Relaxed crystal structures

Ca2Pd6Be (Fm-3m), relaxed in r2SCAN:
{"group": "Fm-3m", "cell": {"a": 8.39}, "sites": [["Ca", "8c", 0.25, 0.25, 0.25], ["Pd", "24e", 0.262, 0, 0], ["Be", "4a", 0, 0, 0]]}

Ca2Pd6B (Fm-3m), relaxed in r2SCAN:
{"group": "Fm-3m", "cell": {"a": 8.304}, "sites": [["Ca", "8c", 0.25, 0.25, 0.25], ["Pd", "24e", 0.2556, 0, 0], ["B", "4a", 0, 0, 0]]}

Ca2MgPd6 (Fm-3m), relaxed in r2SCAN:
{"group": "Fm-3m", "cell": {"a": 8.737}, "sites": [["Ca", "8c", 0.25, 0.25, 0.25], ["Pd", "24e", 0.2786, 0, 0], ["Mg", "4a", 0, 0, 0]]}

Ba2MgPd6 (Fm-3m), relaxed in r2SCAN:
{"group": "Fm-3m", "cell": {"a": 9.122}, "sites": [["Ba", "8c", 0.25, 0.25, 0.25], ["Pd", "24e", 0.2829, 0, 0], ["Mg", "4a", 0, 0, 0]]}

Ca2Pt6B (Fm-3m), relaxed in r2SCAN:
{"group": "Fm-3m", "cell": {"a": 8.307}, "sites": [["Ca", "8c", 0.25, 0.25, 0.25], ["Pt", "24e", 0.2573, 0, 0], ["B", "4a", 0, 0, 0]]}

Ca2Pd6C (Fm-3m), relaxed in r2SCAN:
{"group": "Fm-3m", "cell": {"a": 8.274}, "sites": [["Ca", "8c", 0.25, 0.25, 0.25], ["Pd", "24e", 0.2537, 0, 0], ["C", "4a", 0, 0, 0]]}

Ca2Pd6H (Fm-3m), relaxed in r2SCAN:
{"group": "Fm-3m", "cell": {"a": 8.215}, "sites": [["Ca", "8c", 0.25, 0.25, 0.25], ["Pd", "24e", 0.2514, 0, 0], ["H", "4a", 0, 0, 0]]}

Ca2Ag6B (Fm-3m), relaxed in PBEsol:
{"group": "Fm-3m", "cell": {"a": 8.699}, "sites": [["Ca", "8c", 0.25, 0.25, 0.25], ["Ag", "24e", 0.2592, 0, 0], ["B", "4a", 0, 0, 0]]}

Ca2Pd6Al (Fm-3m), relaxed in r2SCAN:
{"group": "Fm-3m", "cell": {"a": 8.63}, "sites": [["Ca", "8c", 0.25, 0.25, 0.25], ["Pd", "24e", 0.2732, 0, 0], ["Al", "4a", 0, 0, 0]]}

LiCa2Pd6 (Fm-3m), relaxed in r2SCAN:
{"group": "Fm-3m", "cell": {"a": 8.494}, "sites": [["Ca", "8c", 0.25, 0.25, 0.25], ["Pd", "24e", 0.2689, 0, 0], ["Li", "4a", 0, 0, 0]]}

Ca2Pd6P (Fm-3m), relaxed in PBEsol:
{"group": "Fm-3m", "cell": {"a": 8.476}, "sites": [["Ca", "8c", 0.25, 0.25, 0.25], ["Pd", "24e", 0.2675, 0, 0], ["P", "4a", 0, 0, 0]]}
